Relaxed point defects in Bi24V2O41 (P222)

Each is one defect in a periodic cell, named by the atoms that it adds and removes. Nearby atoms may have rearranged, and its site needn't be the most stable one. Unless it was free, the lattice is the bulk crystal's, which may come from another functional.

O in place of one V atom (Bi24O42V, charge -5), loosely relaxed in r2SCAN:
67
Lattice="0 -10.2655 0 -10.2714 0 0 0 0 -10.322" pbc="T T T"
V -0.055 -10.238 -10.305
O -5.207 -0.009 -10.295
O -2.798 -3.755 -10.24
Bi -3.445 -8.506 -10.117
O -9.333 -9.237 -9.305
O -1.029 -0.958 -9.279
O -5.299 -2.524 -9.032
O -5.11 -7.713 -8.898
Bi -6.937 -5.133 -8.455
Bi -10.067 -3.198 -8.519
Bi -0.28 -6.945 -8.414
Bi -3.39 -4.963 -8.439
O -8.308 -1.831 -8.448
O -1.95 -8.371 -8.328
O -1.372 -5.115 -7.861
O -8.949 -4.969 -7.899
O -6.63 -10.061 -7.633
O -3.898 -10.205 -7.52
O -3.278 -2.997 -7.173
O -7.079 -6.963 -7.044
Bi -5.242 -1.94 -7.009
Bi -8.59 -0.203 -7.018
Bi -1.916 -10.113 -6.93
Bi -5.338 -8.392 -6.906
O -3.398 -6.818 -6.662
O -6.643 -3.661 -6.649
O -10.267 -2.539 -6.565
O -10.222 -7.525 -6.448
O -3.857 -5.497 -6.112
Bi -2.182 -3.446 -5.303
O -7.816 -1.335 -5.314
Bi -8.24 -6.86 -5.153
O -2.366 -8.957 -5.133
O -7.833 -8.918 -5.072
Bi -8.382 -3.355 -5.122
O -2.537 -1.36 -5.043
Bi -1.804 -6.941 -4.907
O -10.162 -2.619 -3.77
O -0.041 -7.678 -3.675
O -6.536 -6.69 -3.694
O -3.693 -3.64 -3.724
Bi -5.21 -1.964 -3.442
Bi -8.478 -10.08 -3.328
Bi -5.053 -8.332 -3.313
O -7.035 -3.261 -3.301
Bi -1.796 -0.301 -3.291
O -3.221 -7.076 -3.154
O -6.53 -0.123 -2.707
O -3.736 -0.053 -2.593
O -8.884 -5.294 -2.502
O -1.324 -5.067 -2.413
O -8.316 -8.415 -1.908
O -1.915 -2.004 -1.904
Bi -3.339 -5.186 -1.825
Bi -6.893 -5.093 -1.841
Bi -0.15 -3.301 -1.833
Bi -9.982 -7.013 -1.719
O -5.079 -2.542 -1.406
O -5.225 -7.733 -1.295
O -1.047 -9.243 -0.982
O -9.367 -0.972 -1.016
Bi -3.474 -1.677 -0.193
O -7.584 -3.781 -0.111
Bi -6.852 -8.539 -0.047
O -7.592 -6.459 0.001
O -2.735 -6.467 -0.027
Bi -6.865 -1.694 -0.014

O in place of one V atom (Bi24O42V, charge -7), loosely relaxed in r2SCAN:
67
Lattice="0 -10.2655 0 -10.2714 0 0 0 0 -10.322" pbc="T T T"
V -0.014 -10.239 -10.316
O -2.734 -3.79 -10.254
O -5.182 -0.024 -10.3
Bi -3.465 -8.56 -10.229
Bi -6.816 -1.689 -10.247
O -9.287 -9.251 -9.314
O -0.958 -1.006 -9.303
O -5.164 -7.775 -9.022
O -5.254 -2.549 -8.951
Bi -0.35 -7.047 -8.559
Bi -7.011 -5.132 -8.585
O -1.906 -8.561 -8.465
O -8.473 -1.989 -8.532
Bi -10.263 -3.26 -8.397
O -9.023 -5.021 -8.019
Bi -3.507 -5.028 -7.79
O -1.421 -5.348 -7.651
O -6.639 -0.142 -7.697
O -3.92 -0.023 -7.586
O -7.117 -7.01 -7.169
O -3.022 -2.846 -7.175
Bi -5.378 -8.448 -7.019
Bi -8.623 -0.411 -7.034
Bi -1.962 -10.165 -6.918
Bi -5.186 -1.926 -6.936
O -3.645 -7.116 -6.825
O -10.149 -7.749 -6.652
O -6.662 -3.659 -6.68
O -10.154 -2.499 -6.466
O -3.566 -4.902 -5.656
Bi -8.449 -6.957 -5.353
O -7.747 -1.384 -5.277
O -2.501 -8.976 -5.194
Bi -2.183 -6.848 -5.163
O -7.852 -8.954 -5.124
Bi -2.159 -3.372 -5.054
Bi -8.279 -3.414 -5.044
O -2.652 -1.279 -4.933
O -0.048 -7.583 -3.812
O -6.622 -6.632 -3.774
O -9.898 -2.472 -3.605
Bi -8.52 -10.093 -3.351
Bi -5.152 -8.237 -3.437
O -3.564 -3.425 -3.38
O -3.372 -6.995 -3.343
O -6.861 -3.309 -3.339
Bi -5.123 -1.87 -3.332
Bi -1.833 -0.117 -3.276
O -6.607 -0.13 -2.621
O -3.747 -10.144 -2.548
O -8.862 -5.196 -2.52
O -1.32 -4.943 -2.409
O -8.348 -8.369 -1.985
Bi -10.019 -6.937 -1.873
Bi -6.831 -5.132 -1.949
O -1.805 -1.804 -1.82
Bi -0.109 -3.198 -1.735
Bi -3.291 -5.104 -1.618
O -5.265 -7.724 -1.389
O -5.063 -2.489 -1.304
O -0.991 -9.228 -0.994
O -9.282 -0.92 -1.031
Bi -6.879 -8.565 -0.167
O -7.49 -3.794 -0.173
O -2.578 -6.592 -0.131
O -7.592 -6.486 -0.046
Bi -3.413 -1.746 -0.049

O in place of one V atom (Bi24O42V, charge +2, atomic moments summing to 0.9 μB), loosely relaxed in r2SCAN:
67
Lattice="0 -10.2655 0 -10.2714 0 0 0 0 -10.322" pbc="T T T"
O -2.721 -6.507 -10.282
O -0.383 -0.011 -10.304
O -7.61 -6.419 -10.245
Bi -3.459 -8.479 -9.921
O -1.161 -0.757 -9.443
O -5.306 -2.437 -9.098
O -8.483 -8.904 -8.971
O -5.277 -7.756 -8.882
Bi -10.008 -3.229 -8.61
Bi -6.916 -5.277 -8.469
Bi -3.292 -4.848 -8.531
O -8.2 -1.856 -8.511
Bi -0.211 -6.919 -8.398
O -2.076 -8.125 -8.178
O -1.298 -5.073 -7.881
O -8.893 -4.911 -7.852
O -3.781 -10.215 -7.709
O -6.394 -10.161 -7.409
O -3.038 -2.944 -7.396
O -7.161 -6.98 -7.056
Bi -4.954 -1.704 -7.123
Bi -8.438 -0.063 -7.111
Bi -1.851 -9.946 -6.933
Bi -5.435 -8.315 -6.808
O -0.062 -2.506 -6.664
O -10.236 -7.551 -6.417
O -4.098 -6.086 -6.18
O -6.098 -4.09 -6.15
Bi -1.808 -3.293 -5.593
O -7.779 -1.362 -5.271
Bi -8.448 -6.947 -5.243
V -5.118 -5.134 -5.165
O -7.765 -8.896 -5.094
O -2.528 -8.911 -5.147
Bi -8.442 -3.312 -5.094
O -2.523 -1.354 -5.141
Bi -1.8 -6.973 -4.715
O -6.113 -6.174 -4.188
O -4.098 -4.185 -4.142
O -10.225 -2.716 -3.908
O -0.047 -7.757 -3.659
Bi -5.391 -1.963 -3.51
Bi -1.825 -0.322 -3.363
O -7.14 -3.275 -3.289
Bi -8.407 -10.202 -3.248
Bi -4.917 -8.56 -3.193
O -6.364 -0.105 -2.972
O -3.009 -7.317 -2.896
O -3.753 -0.044 -2.582
O -8.873 -5.349 -2.494
O -1.273 -5.19 -2.413
O -2.052 -2.14 -2.116
Bi -6.895 -4.982 -1.879
Bi -0.173 -3.344 -1.924
O -8.165 -8.404 -1.841
Bi -3.267 -5.411 -1.763
Bi -9.967 -7.037 -1.714
O -5.261 -2.516 -1.438
O -8.474 -1.342 -1.378
O -5.283 -7.826 -1.219
O -1.135 -9.509 -0.842
Bi -3.45 -1.786 -0.388
O -7.611 -3.842 -0.109
Bi -7.007 -8.421 0
O -2.72 -3.757 -0.009
Bi -7.015 -1.841 -0.011
O -6.025 -0.002 -0.022

O in place of one V atom (Bi24O42V, charge -2, atomic moments summing to 0.9 μB), loosely relaxed in r2SCAN:
67
Lattice="0 -10.2655 0 -10.2714 0 0 0 0 -10.322" pbc="T T T"
Bi -3.426 -8.56 -10.307
O -2.631 -3.785 -10.301
Bi -3.397 -1.738 -10.316
O -5.115 -0.015 -10.317
O -2.591 -6.514 -10.224
Bi -6.763 -1.657 -9.95
O -9.183 -9.301 -9.332
O -0.866 -1.035 -9.294
O -5.106 -7.73 -9.117
O -5.169 -2.615 -8.823
Bi -0.439 -7.083 -8.744
Bi -7.019 -5.328 -8.601
Bi -3.389 -5.126 -8.487
O -2.048 -8.516 -8.411
Bi -10.099 -3.379 -8.3
O -8.209 -2.264 -8.098
O -1.408 -5.365 -7.81
O -8.978 -5.203 -7.845
O -6.488 -0.171 -7.724
O -3.682 -0.289 -7.618
O -7.134 -7.19 -7.313
Bi -5.267 -8.327 -7.091
Bi -1.741 -10.116 -6.968
O -3.21 -3.293 -6.956
Bi -8.421 -0.376 -6.988
Bi -4.898 -1.862 -6.864
O -0.022 -7.796 -6.759
O -3.809 -6.68 -6.728
O -0.112 -2.745 -6.333
O -6.299 -4.266 -5.996
Bi -8.64 -6.972 -5.653
O -2.536 -8.947 -5.296
O -7.819 -8.882 -5.219
Bi -2.084 -6.892 -5.245
O -5.615 -5.181 -5.222
O -7.812 -1.392 -5.155
Bi -2.066 -3.394 -5.08
O -2.537 -1.348 -4.969
Bi -8.593 -3.312 -4.709
O -6.432 -5.856 -4.353
O -0.086 -7.507 -3.99
O -3.794 -3.672 -3.571
O -10.245 -2.48 -3.581
Bi -8.386 -9.921 -3.383
Bi -4.884 -8.42 -3.438
O -3.195 -6.975 -3.335
Bi -1.727 -0.174 -3.313
Bi -5.226 -1.946 -3.225
O -7.124 -3.044 -3.03
O -6.437 -10.145 -2.701
O -3.669 -9.985 -2.672
O -8.931 -5.056 -2.514
O -1.356 -4.919 -2.457
O -8.174 -8.047 -2.228
Bi -10.045 -6.879 -2.027
O -2.016 -1.8 -1.884
Bi -3.352 -5.149 -1.849
Bi -6.976 -4.881 -1.737
Bi -0.331 -3.172 -1.605
O -5.163 -7.658 -1.484
O -5.081 -2.543 -1.2
O -0.907 -9.226 -0.997
O -9.226 -0.959 -1.046
Bi -6.803 -8.543 -0.34
V -10.203 -10.263 -0.004
O -7.569 -6.464 -0.006
O -7.57 -3.773 -0.025

O in place of one V atom (Bi24O42V, charge -4, atomic moments summing to 0.8 μB), loosely relaxed in r2SCAN:
67
Lattice="0 -10.2655 0 -10.2714 0 0 0 0 -10.322" pbc="T T T"
V -0.056 -10.234 -10.289
O -2.772 -6.366 -10.294
O -2.666 -3.655 -10.285
Bi -3.462 -8.408 -10.055
O -9.34 -9.209 -9.31
O -1.03 -0.921 -9.232
O -5.269 -2.549 -9.069
O -5.16 -7.699 -8.853
Bi -3.376 -4.825 -8.693
Bi -10.128 -3.195 -8.543
O -8.338 -1.887 -8.485
Bi -6.985 -5.172 -8.443
Bi -0.326 -6.905 -8.348
O -2.12 -8.186 -8.166
O -9.01 -4.984 -7.927
O -1.461 -5.109 -7.823
O -6.713 -10.12 -7.745
O -3.937 -10.207 -7.481
O -7.166 -7.005 -7.063
O -3.279 -3.019 -7.143
Bi -8.653 -0.286 -7.054
Bi -5.24 -2.004 -7.038
Bi -1.963 -10.021 -6.886
Bi -5.495 -8.537 -6.914
O -6.635 -3.741 -6.713
O -10.26 -2.523 -6.587
O -10.262 -7.502 -6.386
O -3.754 -6.752 -6.15
O -4.004 -5.447 -6.071
O -7.786 -1.384 -5.377
Bi -2.103 -3.387 -5.327
O -7.799 -8.964 -5.1
Bi -8.209 -6.906 -5.117
Bi -8.376 -3.392 -5.138
O -2.378 -8.909 -5.049
O -2.477 -1.32 -5.039
Bi -1.666 -6.936 -4.761
O -6.42 -6.713 -3.757
O -3.678 -3.671 -3.785
O -10.08 -2.618 -3.792
O -0.005 -7.73 -3.601
Bi -5.21 -1.982 -3.489
Bi -8.434 -10.15 -3.37
O -6.992 -3.29 -3.361
Bi -4.986 -8.318 -3.291
Bi -1.728 -0.283 -3.262
O -3.171 -7.047 -3.069
O -6.497 -0.177 -2.732
O -8.822 -5.339 -2.566
O -1.271 -5.075 -2.457
O -3.648 -0.123 -2.47
O -8.241 -8.461 -1.967
O -1.864 -2.064 -1.996
Bi -3.299 -5.103 -1.923
Bi -0.099 -3.308 -1.859
Bi -6.857 -5.116 -1.833
Bi -9.834 -7.029 -1.636
O -5.063 -2.553 -1.446
O -5.216 -7.704 -1.276
O -9.38 -0.975 -1.009
O -1.068 -9.24 -0.942
Bi -3.487 -1.512 -0.361
Bi -6.851 -8.564 -0.079
O -7.687 -6.497 -0.14
O -7.567 -3.801 -0.146
O -5.181 -10.262 0.001
Bi -6.868 -1.738 -0.012

O in place of one Bi atom (Bi23O42V2, charge +1), loosely relaxed in r2SCAN:
67
Lattice="0 -10.2655 0 -10.2714 0 0 0 0 -10.322" pbc="T T T"
O -5.399 -10.123 -10.278
O -7.594 -6.626 -10.299
O -2.665 -6.515 -10.315
Bi -7.018 -1.8 -10.143
Bi -3.402 -8.56 -9.913
O -8.558 -9.46 -9.748
O -5.207 -2.534 -9.066
O -5.226 -7.727 -8.998
O -0.643 -0.603 -8.985
Bi -7.016 -5.322 -8.555
Bi -3.329 -4.857 -8.525
Bi -10.041 -3.178 -8.514
Bi -0.262 -6.886 -8.435
O -8.168 -2.125 -8.222
O -2.135 -8.095 -8.104
O -9.013 -5.037 -7.936
O -1.363 -5.166 -7.819
O -3.711 -0.037 -7.784
O -6.459 -0.018 -7.621
O -2.989 -2.991 -7.359
O -7.302 -7.123 -7.287
Bi -4.867 -1.742 -7.136
Bi -1.812 -9.944 -6.923
Bi -5.597 -8.433 -6.928
Bi -8.373 -0.352 -6.764
O -10.206 -7.654 -6.489
O -0.065 -2.642 -6.483
O -6.33 -4.319 -6.274
O -3.973 -5.804 -6.052
Bi -1.894 -3.276 -5.454
O -7.408 -8.996 -5.418
Bi -8.396 -7.165 -5.31
O -7.577 -1.651 -5.297
O -2.632 -8.862 -5.172
V -5.215 -5.016 -5.18
O -2.532 -1.31 -5.11
Bi -8.573 -3.465 -4.955
Bi -1.81 -6.943 -4.927
O -6.031 -6.165 -4.19
O -4.512 -3.686 -4.242
O -0.104 -7.719 -3.798
O -0.019 -2.706 -3.839
Bi -5.66 -1.889 -3.477
Bi -4.765 -8.472 -3.34
Bi -1.766 -0.289 -3.317
O -3.036 -7.206 -3.094
O -7.309 -3.208 -3.124
O -3.712 -10.208 -2.571
O -8.127 -9.502 -2.611
O -8.911 -5.335 -2.58
O -1.361 -5.245 -2.46
O -6.869 -10.032 -2.243
O -7.98 -8.136 -2.226
O -2.088 -2.122 -2.133
Bi -10.156 -6.967 -1.864
Bi -6.983 -4.988 -1.807
Bi -0.277 -3.343 -1.846
Bi -3.342 -5.455 -1.713
O -5.215 -2.551 -1.487
O -5.077 -7.638 -1.403
O -0.771 -9.296 -0.975
O -9.499 -1.398 -0.858
Bi -3.544 -1.788 -0.401
Bi -6.687 -8.525 -0.273
O -7.712 -3.894 -0.099
O -2.745 -3.778 -0.021
V -10.024 -0.015 -0.01

O in place of one Bi atom (Bi23O42V2, charge +3, atomic moments summing to 1.7 μB), loosely relaxed in r2SCAN:
67
Lattice="0 -10.2655 0 -10.2714 0 0 0 0 -10.322" pbc="T T T"
Bi -6.96 -1.975 -10.209
Bi -3.348 -8.413 -9.985
O -7.73 -6.461 -9.993
O -8.898 -9.171 -9.589
O -0.677 -0.831 -9.144
O -5.188 -2.47 -9.042
O -5.163 -7.764 -8.94
Bi -3.28 -4.773 -8.546
Bi -10.005 -3.266 -8.542
Bi -0.194 -6.856 -8.407
Bi -6.94 -5.39 -8.278
O -8.092 -2.056 -8.343
O -2.066 -8.086 -8.172
O -1.304 -5.081 -7.859
O -3.747 -10.231 -7.726
O -8.928 -5.012 -7.701
O -6.407 -10.207 -7.463
O -2.96 -2.933 -7.385
Bi -4.86 -1.714 -7.085
O -7.195 -7.236 -7.026
Bi -1.803 -9.929 -6.935
Bi -5.312 -8.427 -6.932
Bi -8.384 -0.439 -6.911
O -10.248 -2.54 -6.567
O -10.193 -7.561 -6.429
O -6.279 -4.295 -6.072
O -4.081 -6.007 -6.039
Bi -1.786 -3.221 -5.504
O -7.548 -1.674 -5.415
O -2.571 -8.835 -5.196
Bi -8.502 -7.036 -5.18
O -2.518 -1.287 -5.162
V -5.17 -5.12 -5.07
Bi -8.522 -3.455 -4.952
O -7.677 -9.103 -4.932
Bi -1.814 -6.899 -4.86
O -4.296 -3.894 -4.114
O -6.033 -6.185 -4.028
O -10.265 -2.651 -3.862
O -0.044 -7.689 -3.797
O -8.074 -9.807 -3.735
Bi -5.47 -2.106 -3.493
Bi -4.756 -8.448 -3.263
Bi -1.751 -0.263 -3.331
O -7.179 -3.332 -3.157
O -7.05 -10.193 -3.064
O -3.031 -7.195 -3.028
O -1.423 -5.11 -2.558
O -3.702 -10.189 -2.528
O -9.057 -5.226 -2.5
O -2.114 -2.098 -2.166
O -7.947 -7.708 -2.019
Bi -0.273 -3.399 -1.909
Bi -10.03 -7.101 -1.805
Bi -7.067 -5.203 -1.828
Bi -3.338 -5.352 -1.748
O -5.179 -2.539 -1.423
O -5.12 -7.744 -1.283
O -0.702 -9.524 -1.136
O -8.983 -1.309 -0.758
Bi -3.408 -1.743 -0.42
O -6.177 -0.064 -0.288
Bi -6.964 -8.354 -0.219
O -2.635 -6.447 -0.015
O -7.661 -3.93 -0.05
O -2.674 -3.727 -0.033
V -9.971 -0.078 -0.01

O in place of one Bi atom (Bi23O42V2, charge -1), loosely relaxed in r2SCAN:
67
Lattice="0 -10.2655 0 -10.2714 0 0 0 0 -10.322" pbc="T T T"
V -0.147 -0.045 -10.238
Bi -7.003 -1.707 -10.126
Bi -3.397 -8.597 -10.015
O -9.437 -9.303 -9.252
O -1.327 -0.795 -9.213
O -5.231 -2.543 -9.05
O -5.13 -7.722 -8.977
Bi -6.976 -5.322 -8.594
Bi -3.277 -4.946 -8.55
Bi -10.01 -3.251 -8.548
Bi -0.201 -6.988 -8.444
O -8.206 -2.064 -8.221
O -2.075 -8.131 -8.123
O -8.94 -5.007 -7.902
O -1.321 -5.181 -7.825
O -6.527 -10.217 -7.74
O -3.784 -0.025 -7.627
O -7.231 -7.098 -7.297
O -3.065 -3.044 -7.317
Bi -4.896 -1.805 -7.098
Bi -1.803 -9.999 -6.985
Bi -5.53 -8.457 -6.953
Bi -8.396 -0.31 -6.779
O -10.128 -7.66 -6.478
O -0.082 -2.644 -6.541
O -6.24 -4.272 -6.253
O -3.94 -5.856 -6.012
Bi -1.874 -3.297 -5.476
O -7.35 -8.997 -5.427
O -7.536 -1.641 -5.351
Bi -8.326 -7.167 -5.291
O -2.543 -8.89 -5.212
V -5.152 -5.007 -5.152
O -2.504 -1.336 -5.147
Bi -8.508 -3.467 -4.971
Bi -1.78 -6.964 -4.919
O -6.017 -6.116 -4.153
O -4.435 -3.699 -4.222
O -10.235 -2.709 -3.875
O -0.056 -7.709 -3.814
Bi -5.665 -1.816 -3.438
Bi -4.837 -8.434 -3.303
Bi -1.763 -0.266 -3.344
O -3.036 -7.205 -3.111
O -7.317 -3.166 -3.139
O -3.745 -10.223 -2.681
O -8.042 -9.554 -2.677
O -8.838 -5.351 -2.587
O -7.916 -8.113 -2.412
O -1.27 -5.221 -2.416
O -6.737 -10.084 -2.292
O -2.046 -2.112 -2.162
Bi -9.968 -7.047 -1.872
Bi -0.241 -3.296 -1.87
Bi -3.256 -5.407 -1.712
Bi -6.948 -4.952 -1.739
O -5.265 -2.53 -1.47
O -5.059 -7.672 -1.335
O -0.973 -9.36 -1.107
O -9.505 -1.314 -0.637
Bi -3.58 -1.73 -0.336
Bi -6.67 -8.597 -0.174
O -7.698 -3.751 -0.101
O -5.097 -10.209 -0.002
O -7.574 -6.455 -0.038
O -2.633 -6.507 -0.01
O -2.75 -3.819 0.001

O in place of one Bi atom (Bi23O42V2, charge -3), loosely relaxed in r2SCAN:
67
Lattice="0 -10.2655 0 -10.2714 0 0 0 0 -10.322" pbc="T T T"
O -2.59 -3.709 -10.294
O -5.127 -0.007 -10.302
V -0.057 -0.037 -10.26
Bi -6.674 -1.743 -10.217
Bi -3.53 -8.473 -10.071
O -7.693 -6.52 -10.146
O -9.464 -9.043 -9.456
O -0.741 -1.084 -9.066
O -5.058 -2.522 -8.96
O -5.132 -7.661 -8.823
Bi -0.212 -6.906 -8.687
Bi -3.219 -4.835 -8.566
Bi -6.9 -5.344 -8.518
Bi -9.874 -3.257 -8.524
O -2.031 -8.074 -8.284
O -8.05 -2.063 -8.241
O -1.275 -5.114 -7.843
O -8.827 -5.035 -7.754
O -3.647 -10.203 -7.669
O -6.442 -10.199 -7.546
O -2.949 -2.972 -7.276
O -7.15 -7.143 -7.117
Bi -4.736 -1.706 -7.03
Bi -1.707 -9.71 -6.885
Bi -5.372 -8.406 -6.865
Bi -8.389 -0.397 -6.874
O -10.084 -7.722 -6.794
O -10.214 -2.577 -6.545
O -6.035 -4.06 -6.19
O -4.132 -6.151 -6.088
Bi -1.71 -3.172 -5.453
Bi -8.554 -7.09 -5.411
O -2.665 -8.719 -5.243
V -5.175 -5.126 -5.154
O -7.626 -8.986 -5.1
O -7.705 -1.449 -5.141
O -2.46 -1.243 -5.142
Bi -8.395 -3.443 -4.686
Bi -2.04 -6.781 -4.601
O -6.305 -6.076 -4.257
O -10.073 -8.515 -4.232
O -4.192 -4.17 -4.111
O -10.198 -2.558 -3.785
Bi -8.426 -10.014 -3.262
O -0.702 -7.884 -3.274
Bi -5.206 -1.893 -3.333
Bi -1.832 -0.087 -3.274
Bi -5.296 -8.468 -3.134
O -3.464 -6.993 -3.079
O -6.993 -3.157 -3.051
O -3.83 -10.096 -2.709
O -9.071 -4.86 -2.709
O -1.687 -4.903 -2.702
O -6.415 -0.262 -2.668
O -7.632 -8.267 -2.226
O -2.178 -1.999 -2.182
Bi -0.414 -3.417 -1.88
Bi -7.229 -5.123 -1.784
Bi -3.517 -5.223 -1.711
O -4.94 -2.539 -1.328
O -5.23 -7.661 -1.164
O -1.374 -9.725 -0.879
O -9.241 -0.9 -0.949
Bi -3.303 -1.604 -0.216
Bi -6.963 -8.548 -0.113
O -2.77 -6.374 -0.035
O -7.495 -3.868 -0.032

O in place of one Bi atom (Bi23O42V2, charge -5), loosely relaxed in r2SCAN:
67
Lattice="0 -10.2655 0 -10.2714 0 0 0 0 -10.322" pbc="T T T"
Bi -6.688 -2.003 -10.32
V -0.037 -0.111 -10.287
O -7.295 -4.107 -10.227
Bi -3.435 -8.513 -10.106
O -7.667 -6.818 -9.77
O -0.863 -1.258 -9.301
O -9.531 -9.249 -9.234
O -5.01 -2.598 -9.031
O -5.088 -7.776 -8.859
Bi -10.217 -6.852 -8.78
Bi -3.156 -4.883 -8.698
Bi -9.785 -3.333 -8.656
O -2.008 -8.036 -8.387
Bi -6.773 -5.431 -8.39
O -7.98 -2.045 -8.268
O -1.161 -5.081 -8.093
O -3.566 -10.218 -7.757
O -8.777 -5.103 -7.755
O -6.371 -10.155 -7.474
O -2.899 -3.024 -7.396
Bi -4.63 -1.724 -7.126
Bi -1.609 -9.653 -7.046
O -7.069 -7.192 -6.987
Bi -8.317 -0.423 -6.866
Bi -5.263 -8.372 -6.844
O -10.115 -7.63 -6.702
O -10.221 -2.57 -6.702
O -4.191 -6.088 -6.281
O -6.201 -4.146 -6.127
Bi -1.643 -3.24 -5.553
O -2.553 -8.745 -5.35
Bi -8.591 -6.992 -5.335
O -2.482 -1.325 -5.279
V -5.145 -5.133 -5.188
O -7.593 -1.419 -5.146
O -7.732 -8.877 -4.915
Bi -8.482 -3.419 -4.707
Bi -1.708 -6.919 -4.561
O -4.149 -4.087 -4.26
O -6.042 -6.166 -4.149
O -0.002 -7.983 -3.916
O -0.046 -2.462 -3.942
Bi -5.597 -1.83 -3.448
Bi -1.86 -0.304 -3.421
Bi -5.129 -8.472 -3.21
O -9.323 -4.905 -3.18
Bi -8.646 -9.746 -3.127
O -3.242 -7.23 -3.042
O -7.262 -3.054 -2.974
O -3.847 -10.173 -2.82
O -1.786 -5.005 -2.801
O -6.597 -0.084 -2.606
O -2.251 -2.071 -2.31
Bi -0.405 -3.655 -1.959
O -8.027 -8.135 -1.902
Bi -3.639 -5.298 -1.862
Bi -7.997 -5.664 -1.469
O -5.001 -2.563 -1.492
O -5.296 -7.774 -1.216
O -1.217 -9.665 -0.994
O -9.111 -0.889 -0.917
O -9.841 -5.357 -0.51
Bi -3.348 -1.672 -0.403
O -2.917 -6.424 -0.15
O -2.695 -3.803 -0.197
Bi -6.843 -8.81 -0.039
O -5.129 -0.101 -0.012

O in place of one Bi atom (Bi23O42V2, charge +2, atomic moments summing to 0.9 μB), loosely relaxed in r2SCAN:
67
Lattice="0 -10.2655 0 -10.2714 0 0 0 0 -10.322" pbc="T T T"
Bi -6.954 -1.975 -10.179
Bi -3.342 -8.403 -9.997
O -7.713 -6.448 -9.982
O -8.957 -9.136 -9.618
O -0.69 -0.818 -9.127
O -5.173 -2.485 -9.049
O -5.133 -7.743 -8.937
Bi -3.253 -4.785 -8.595
Bi -9.97 -3.244 -8.537
Bi -0.105 -6.859 -8.368
O -8.073 -2.035 -8.316
O -2.009 -8.091 -8.221
Bi -6.911 -5.39 -8.243
O -1.273 -5.087 -7.906
O -3.702 -10.242 -7.778
O -8.898 -4.987 -7.69
O -6.378 -10.216 -7.41
O -2.928 -2.945 -7.413
Bi -4.801 -1.718 -7.093
Bi -1.762 -9.928 -6.983
O -7.17 -7.223 -6.977
Bi -5.286 -8.406 -6.927
Bi -8.332 -0.435 -6.805
O -10.237 -2.551 -6.555
O -10.15 -7.585 -6.394
O -4.118 -6.064 -6.069
O -6.279 -4.282 -6.066
Bi -1.8 -3.231 -5.503
O -7.506 -1.757 -5.392
O -2.571 -8.835 -5.242
O -2.515 -1.287 -5.203
Bi -8.444 -7.146 -5.074
V -5.163 -5.131 -5.072
O -7.609 -9.18 -4.909
Bi -1.832 -6.902 -4.873
Bi -8.546 -3.521 -4.94
O -4.248 -3.973 -4.158
O -6.058 -6.176 -4.006
O -0.012 -2.671 -3.876
O -0.092 -7.708 -3.769
O -7.961 -9.902 -3.659
Bi -5.671 -1.951 -3.546
Bi -1.801 -0.238 -3.365
Bi -4.839 -8.458 -3.292
O -3.053 -7.195 -3.052
O -7.268 -3.307 -3.139
O -6.777 -10.204 -2.986
O -3.754 -10.201 -2.577
O -1.445 -5.099 -2.561
O -9.105 -5.198 -2.487
O -2.137 -2.08 -2.196
O -7.968 -7.604 -2.037
Bi -0.315 -3.372 -1.907
Bi -10.079 -7.07 -1.796
Bi -3.387 -5.354 -1.816
Bi -7.1 -5.212 -1.815
O -5.288 -2.443 -1.451
O -5.136 -7.733 -1.308
O -0.733 -9.558 -1.153
O -8.976 -1.315 -0.722
Bi -3.471 -1.717 -0.476
Bi -6.977 -8.35 -0.264
O -2.672 -6.43 -0.053
O -2.725 -3.704 -0.087
O -6.178 -0.078 -0.143
O -7.657 -3.912 -0.008
V -9.988 -0.078 -0.012

V in place of one O atom (Bi24O40V3, charge +1, atomic moments summing to 1.7 μB), relaxed in r2SCAN:
67
Lattice="0 -10.2655 0 -10.2714 0 0 0 0 -10.322" pbc="T T T"
O -5.136 -0.075 -10.306
V 0 -0.003 -10.263
O -2.634 -6.452 -10.234
O -2.813 -3.788 -10.235
Bi -6.832 -1.789 -10.191
Bi -3.302 -8.516 -10.012
O -9.254 -9.197 -9.398
O -0.927 -0.915 -9.128
O -5.205 -2.602 -8.973
O -5.057 -7.706 -8.924
Bi -7.063 -5.314 -8.768
Bi -3.402 -4.846 -8.477
Bi -10.111 -3.147 -8.419
Bi -0.378 -6.839 -8.349
O -8.197 -2.026 -8.185
O -2.114 -8.147 -8.08
O -8.921 -4.978 -7.824
O -6.507 -10.088 -7.743
O -1.443 -5.091 -7.656
O -3.764 0 -7.602
O -7.177 -7.134 -7.319
O -3.064 -2.969 -7.219
Bi -4.921 -1.754 -7.061
Bi -8.462 -0.12 -7.039
Bi -1.815 -9.985 -6.858
Bi -5.384 -8.392 -6.946
O -10.226 -7.609 -6.421
O -0.049 -2.381 -6.351
O -5.912 -4.158 -6.29
O -4.016 -6.222 -6.066
Bi -8.366 -6.875 -5.503
Bi -8.103 -3.287 -5.534
Bi -1.813 -3.273 -5.445
O -7.691 -1.189 -5.305
V -5.06 -5.173 -5.163
O -7.743 -8.868 -5.14
O -2.539 -8.873 -5.114
O -2.47 -1.303 -4.995
Bi -1.927 -6.883 -4.861
O -9.756 -4.549 -4.676
O -6.168 -6.156 -4.29
O -4.118 -4.19 -4.118
O -0.095 -7.105 -3.466
O -7.153 -3.19 -3.464
Bi -8.354 -10.072 -3.432
Bi -5.335 -1.944 -3.394
Bi -4.868 -8.468 -3.217
Bi -1.778 -0.158 -3.244
O -3.121 -7.138 -3.051
V -10.114 -5.256 -3.118
O -6.454 -0.21 -2.716
O -3.716 -10.18 -2.559
O -1.498 -4.829 -2.411
O -7.992 -8.335 -2.123
Bi -7.313 -4.968 -2.045
O -1.934 -1.937 -2.019
Bi -3.416 -5.35 -1.622
Bi -0.135 -3.103 -1.383
O -5.107 -2.584 -1.397
O -5.065 -7.739 -1.244
Bi -9.582 -7.267 -1.224
O -9.299 -1.007 -0.987
O -1.021 -9.296 -0.945
Bi -3.453 -1.688 -0.252
O -7.766 -3.796 -0.209
Bi -6.61 -8.696 -0.035
O -7.762 -6.584 -0.009
